Relaxed crystal structures

KCaBr2Cl (Cmcm), relaxed in r2SCAN+rVV10:
{"group": "Cmcm", "cell": {"a": 4.215, "b": 13.903, "c": 10.167}, "sites": [["K", "4c", 0, 0.265, 0.25], ["Ca", "4a", 0, 0, 0], ["Br", "8f", 0, 0.3633, 0.5578], ["Cl", "4c", 0, 0.9309, 0.25]]}

CaAgCl3 (R3c), relaxed in r2SCAN+rVV10:
{"group": "R3c", "cell": {"a": 6.842, "c": 18.634}, "sites": [["Ag", "6a", 0, 0, 0.29], ["Ca", "6a", 0, 0, -0.0128], ["Cl", "18b", 0.0249, 0.353, 0.0609]]}

CaAgBr3 (R3c), relaxed in r2SCAN+rVV10:
{"group": "R3c", "cell": {"a": 7.133, "c": 19.812}, "sites": [["Ag", "6a", 0, 0, 0.296], ["Ca", "6a", 0, 0, -0.0177], ["Br", "18b", 0.014, 0.3505, 0.0575]]}

Cs6Ca5In4Cl20 (P1), relaxed in r2SCAN+rVV10:
{"group": "P1", "cell": {"a": 11.95, "b": 11.909, "c": 9.463, "alpha": 83.27, "beta": 61.65, "gamma": 89.9}, "sites": [["Ca", "1a", 0, 0, 0], ["Ca", "1a", 0.3981, 0.8, 0.0107], ["Ca", "1a", 0.7956, 0.5972, 0.0086], ["Ca", "1a", 0.1997, 0.4029, -0.0034], ["Ca", "1a", 0.6001, 0.2037, -0.0037], ["In", "1a", 0.6503, 0.9051, 0.3005], ["In", "1a", 0.0337, 0.6765, 0.3102], ["In", "1a", 0.4403, 0.4485, 0.3058], ["In", "1a", 0.8263, 0.2838, 0.3035], ["Cs", "1a", 0.1936, 0.0815, 0.285], ["Cs", "1a", 0.4162, 0.1258, 0.7026], ["Cs", "1a", 0.7985, 0.9228, 0.726], ["Cs", "1a", 0.2074, 0.7284, 0.7079], ["Cs", "1a", 0.6042, 0.5378, 0.7088], ["Cs", "1a", 1.0129, 0.3262, 0.7036], ["Cl", "1a", 0.2016, 0.9019, -0.0063], ["Cl", "1a", 0.5909, 0.6993, 0.0266], ["Cl", "1a", 1.0012, 0.4989, -0.0117], ["Cl", "1a", 0.4017, 0.3023, -0.0127], ["Cl", "1a", 0.7936, 0.0981, 0.0113], ["Cl", "1a", 0.1055, 0.2, -0.0111], ["Cl", "1a", 0.4935, 0.0012, 0.0159], ["Cl", "1a", 0.8788, 0.7978, 0.0422], ["Cl", "1a", 0.289, 0.6039, 0.0101], ["Cl", "1a", 0.7089, 0.4051, -0.0353], ["Cl", "1a", 0.8658, 0.9796, 0.3307], ["Cl", "1a", 0.2319, 0.7787, 0.3341], ["Cl", "1a", 0.6649, 0.5107, 0.3278], ["Cl", "1a", 0.0495, 0.36, 0.3234], ["Cl", "1a", 0.4707, 0.2037, 0.322], ["Cl", "1a", 0.1069, 0.0208, 0.6784], ["Cl", "1a", 0.527, 0.8303, 0.6799], ["Cl", "1a", 0.9195, 0.6453, 0.676], ["Cl", "1a", 0.3229, 0.4333, 0.6666], ["Cl", "1a", 0.7235, 0.2203, 0.6639]]}

Cs6Tl4Ca5Cl20 (P1), relaxed in r2SCAN+rVV10:
{"group": "P1", "cell": {"a": 11.926, "b": 11.868, "c": 9.326, "alpha": 81.87, "beta": 64.58, "gamma": 89.97}, "sites": [["Ca", "1a", 0, 0, 0], ["Ca", "1a", 0.4007, 0.7998, 0.0056], ["Ca", "1a", 0.8033, 0.6014, -0.004], ["Ca", "1a", 0.205, 0.4026, -0.0125], ["Ca", "1a", 0.6071, 0.2044, -0.0169], ["Tl", "1a", 0.6365, 0.926, 0.2927], ["Tl", "1a", 0.0423, 0.6532, 0.2859], ["Tl", "1a", 0.4554, 0.4513, 0.2818], ["Tl", "1a", 0.8217, 0.2786, 0.2802], ["Cs", "1a", 0.1986, 0.0718, 0.2831], ["Cs", "1a", 0.4012, 0.1311, 0.7103], ["Cs", "1a", 0.792, 0.927, 0.7184], ["Cs", "1a", 0.1984, 0.7363, 0.7087], ["Cs", "1a", 0.5989, 0.5408, 0.7], ["Cs", "1a", 1.0082, 0.3349, 0.6976], ["Cl", "1a", 0.1986, 0.8992, 0.0019], ["Cl", "1a", 0.5925, 0.6937, 0.0213], ["Cl", "1a", 1.0084, 0.5043, -0.0214], ["Cl", "1a", 0.3999, 0.3024, 0.0069], ["Cl", "1a", 0.8083, 0.1056, -0.0197], ["Cl", "1a", 0.1072, 0.2015, -0.0147], ["Cl", "1a", 0.4979, -0.0018, 0.0213], ["Cl", "1a", 0.883, 0.7978, 0.0411], ["Cl", "1a", 0.3023, 0.6024, -0.0086], ["Cl", "1a", 0.7134, 0.4059, -0.039], ["Cl", "1a", 0.8755, 0.9969, 0.3222], ["Cl", "1a", 0.2578, 0.7585, 0.3245], ["Cl", "1a", 0.6882, 0.5142, 0.3144], ["Cl", "1a", 0.0704, 0.3705, 0.3105], ["Cl", "1a", 0.5234, 0.1801, 0.3088], ["Cl", "1a", 0.1073, 0.0259, 0.6772], ["Cl", "1a", 0.5142, 0.8436, 0.6752], ["Cl", "1a", 0.9102, 0.6517, 0.6669], ["Cl", "1a", 0.3205, 0.434, 0.6593], ["Cl", "1a", 0.7041, 0.2285, 0.6577]]}

Cs6Tl4Ca5Br20 (P1), relaxed in r2SCAN+rVV10:
{"group": "P1", "cell": {"a": 12.589, "b": 12.506, "c": 9.736, "alpha": 81.65, "beta": 64.26, "gamma": 89.92}, "sites": [["Ca", "1a", 0, 0, 0], ["Ca", "1a", 0.4003, 0.7997, 0.0098], ["Ca", "1a", 0.8061, 0.6025, -0.0096], ["Ca", "1a", 0.2059, 0.4031, -0.0123], ["Ca", "1a", 0.6071, 0.2047, -0.0158], ["Tl", "1a", 0.6424, 0.9356, 0.2939], ["Tl", "1a", 0.0429, 0.6517, 0.281], ["Tl", "1a", 0.4706, 0.4463, 0.2798], ["Tl", "1a", 0.8223, 0.2781, 0.2762], ["Cs", "1a", 0.1911, 0.0677, 0.2817], ["Cs", "1a", 0.4008, 0.1308, 0.7187], ["Cs", "1a", 0.7862, 0.9266, 0.7272], ["Cs", "1a", 0.1991, 0.7413, 0.7115], ["Cs", "1a", 0.5978, 0.5423, 0.7033], ["Cs", "1a", 0.0162, 0.3333, 0.6952], ["Br", "1a", 0.199, 0.8994, 0.0016], ["Br", "1a", 0.5899, 0.6911, 0.0305], ["Br", "1a", 0.0147, 0.5071, -0.0367], ["Br", "1a", 0.3953, 0.3018, 0.0256], ["Br", "1a", 0.8122, 0.1079, -0.0273], ["Br", "1a", 0.108, 0.2021, -0.0154], ["Br", "1a", 0.4944, -0.0035, 0.0385], ["Br", "1a", 0.8813, 0.7971, 0.0482], ["Br", "1a", 0.3037, 0.6038, -0.0128], ["Br", "1a", 0.7203, 0.4063, -0.0502], ["Br", "1a", 0.8762, 1.0009, 0.3271], ["Br", "1a", 0.2512, 0.7549, 0.3315], ["Br", "1a", 0.6985, 0.5112, 0.3144], ["Br", "1a", 0.0601, 0.375, 0.314], ["Br", "1a", 0.5382, 0.1844, 0.3139], ["Br", "1a", 0.112, 0.0267, 0.6721], ["Br", "1a", 0.5179, 0.8478, 0.6741], ["Br", "1a", 0.9071, 0.6607, 0.6584], ["Br", "1a", 0.3307, 0.4295, 0.6549], ["Br", "1a", 0.698, 0.2247, 0.6555]]}

Rb6Ca5In4Cl20 (P1), relaxed in r2SCAN+rVV10:
{"group": "P1", "cell": {"a": 11.878, "b": 11.851, "c": 9.077, "alpha": 81.17, "beta": 63.64, "gamma": 89.1}, "sites": [["Ca", "1a", 0, 0, 0], ["Ca", "1a", 0.3905, 0.7967, 0.0357], ["Ca", "1a", 0.8003, 0.5958, 0.0038], ["Ca", "1a", 0.1909, 0.4055, 0.0077], ["Ca", "1a", 0.5863, 0.2008, 0.032], ["In", "1a", 0.6592, 0.8798, 0.3179], ["In", "1a", 0.0071, 0.6851, 0.3224], ["In", "1a", 0.4489, 0.4448, 0.3275], ["In", "1a", 0.8053, 0.2796, 0.3202], ["Rb", "1a", 0.1765, 0.0647, 0.2846], ["Rb", "1a", 0.4088, 0.1385, 0.7467], ["Rb", "1a", 0.7754, 0.9299, 0.751], ["Rb", "1a", 0.1966, 0.7466, 0.7222], ["Rb", "1a", 0.5862, 0.5461, 0.7315], ["Rb", "1a", -0.0241, 0.3035, 0.7196], ["Cl", "1a", 0.2147, 0.9133, -0.0289], ["Cl", "1a", 0.5856, 0.7025, 0.0667], ["Cl", "1a", 0.0244, 0.5042, -0.0897], ["Cl", "1a", 0.3735, 0.2927, 0.0569], ["Cl", "1a", 0.7837, 0.0884, 0.0326], ["Cl", "1a", 0.1046, 0.2023, -0.0176], ["Cl", "1a", 0.4755, -0.0021, 0.0632], ["Cl", "1a", 0.8984, 0.7944, 0.0158], ["Cl", "1a", 0.2936, 0.6075, -0.002], ["Cl", "1a", 0.706, 0.4048, -0.0343], ["Cl", "1a", 0.8916, 0.9449, 0.3408], ["Cl", "1a", 0.2132, 0.7764, 0.358], ["Cl", "1a", 0.6987, 0.5096, 0.3374], ["Cl", "1a", 0.0314, 0.3652, 0.3368], ["Cl", "1a", 0.508, 0.2059, 0.3589], ["Cl", "1a", 0.0752, 0.0327, 0.672], ["Cl", "1a", 0.5316, 0.841, 0.6954], ["Cl", "1a", 0.8656, 0.6687, 0.6729], ["Cl", "1a", 0.3587, 0.4225, 0.6778], ["Cl", "1a", 0.6978, 0.214, 0.6896]]}

Li6Ca5In4Cl20 (P-3), relaxed in r2SCAN+rVV10:
{"group": "P-3", "cell": {"a": 7.639, "c": 17.953}, "sites": [["Li", "6g", 0.1655, 0.3562, 0.4419], ["Ca", "1a", 0, 0, 0], ["Ca", "2d", "1/3", "2/3", 0.1691], ["Ca", "2d", "1/3", "2/3", 0.6707], ["In", "2c", 0, 0, 0.2162], ["In", "2d", "1/3", "2/3", 0.8969], ["Cl", "2d", "1/3", "2/3", 0.3905], ["Cl", "6g", 0.0261, 0.59, 0.7635], ["Cl", "6g", 0.0893, 0.7679, 0.0887], ["Cl", "6g", 0.1577, 0.3393, 0.5772]]}

Li6Ca5In4Br20 (P-3), relaxed in r2SCAN+rVV10:
{"group": "P-3", "cell": {"a": 8.056, "c": 19.014}, "sites": [["Li", "6g", 0.1649, 0.3599, 0.4442], ["Ca", "1a", 0, 0, 0], ["Ca", "2d", "1/3", "2/3", 0.167], ["Ca", "2d", "1/3", "2/3", 0.6734], ["In", "2c", 0, 0, 0.2099], ["In", "2d", "1/3", "2/3", 0.8945], ["Br", "2d", "1/3", "2/3", 0.3869], ["Br", "6g", 0.0252, 0.5982, 0.7651], ["Br", "6g", 0.0813, 0.7573, 0.0862], ["Br", "6g", 0.1558, 0.3396, 0.5797]]}

KAgCa2Cl6 (R3), relaxed in r2SCAN+rVV10:
{"group": "R3", "cell": {"a": 7.113, "c": 18.582}, "sites": [["Ca", "3a", 0, 0, 0], ["Ca", "3a", 0, 0, 0.5068], ["Ag", "3a", 0, 0, 0.3015], ["K", "3a", 0, 0, 0.7866], ["Cl", "9b", 0.0782, 0.3496, 0.0778], ["Cl", "9b", 0.6546, 0.9724, 0.5797]]}

Cs3Tl4Ca2Cl11 (Imm2), relaxed in r2SCAN+rVV10:
{"group": "Imm2", "cell": {"a": 5.323, "b": 48.132, "c": 5.199}, "sites": [["Cs", "2a", 0, 0, 0], ["Cs", "4d", 0, 0.1087, 0.0149], ["Tl", "4d", 0, 0.2157, 0.0568], ["Tl", "4d", 0, 0.3339, 0.2954], ["Ca", "4d", 0, 0.4435, 0.9994], ["Cl", "2b", 0, 0.5, 0.9983], ["Cl", "4d", 0, 0.0553, 0.5034], ["Cl", "4d", 0, 0.1689, 0.5287], ["Cl", "4d", 0, 0.2727, 0.2484], ["Cl", "4d", 0, 0.3876, 0.9797], ["Cl", "4d", 0, 0.4443, 0.4991]]}

Cs3Tl4Ca2Cl11 (Imm2), relaxed in r2SCAN:
{"group": "Imm2", "cell": {"a": 5.322, "b": 51.027, "c": 5.325}, "sites": [["Cs", "2a", 0, 0, 0], ["Cs", "4d", 0, 0.1027, -0.003], ["Tl", "4d", 0, 0.2181, 0.2365], ["Tl", "4d", 0, 0.3312, 0.0392], ["Ca", "4d", 0, 0.4463, 0.9998], ["Cl", "2b", 0, 0.5, 0.9997], ["Cl", "4d", 0, 0.0526, 0.5], ["Cl", "4d", 0, 0.169, 0.8233], ["Cl", "4d", 0, 0.2707, 0.0237], ["Cl", "4d", 0, 0.3931, 1.0003], ["Cl", "4d", 0, 0.4473, 0.4998]]}

Cs6Tl4Ca5Cl20 (Imm2), relaxed in r2SCAN+rVV10:
{"group": "Imm2", "cell": {"a": 5.363, "b": 79.648, "c": 5.301}, "sites": [["Ca", "2b", 0, 0.5, 0], ["Ca", "4d", 0, 0.4324, 0], ["Ca", "4d", 0, 0.3646, 1.0006], ["Cs", "4d", 0, 0.0337, 0], ["Cs", "4d", 0, 0.1008, 0.0006], ["Cs", "4d", 0, 0.1657, 0.0184], ["Tl", "4d", 0, 0.2294, 0.1151], ["Tl", "4d", 0, 0.3, 0.3333], ["Cl", "2a", 0, 0, 0.5], ["Cl", "2b", 0, 0.5, 0.5], ["Cl", "4d", 0, 0.4662, 0], ["Cl", "4d", 0, 0.0674, 0.5002], ["Cl", "4d", 0, 0.4326, 0.5], ["Cl", "4d", 0, 0.3987, 0.9993], ["Cl", "4d", 0, 0.1343, 0.5062], ["Cl", "4d", 0, 0.3655, 0.5002], ["Cl", "4d", 0, 0.331, 0.9768], ["Cl", "4d", 0, 0.2025, 0.5853], ["Cl", "4d", 0, 0.263, 0.333]]}
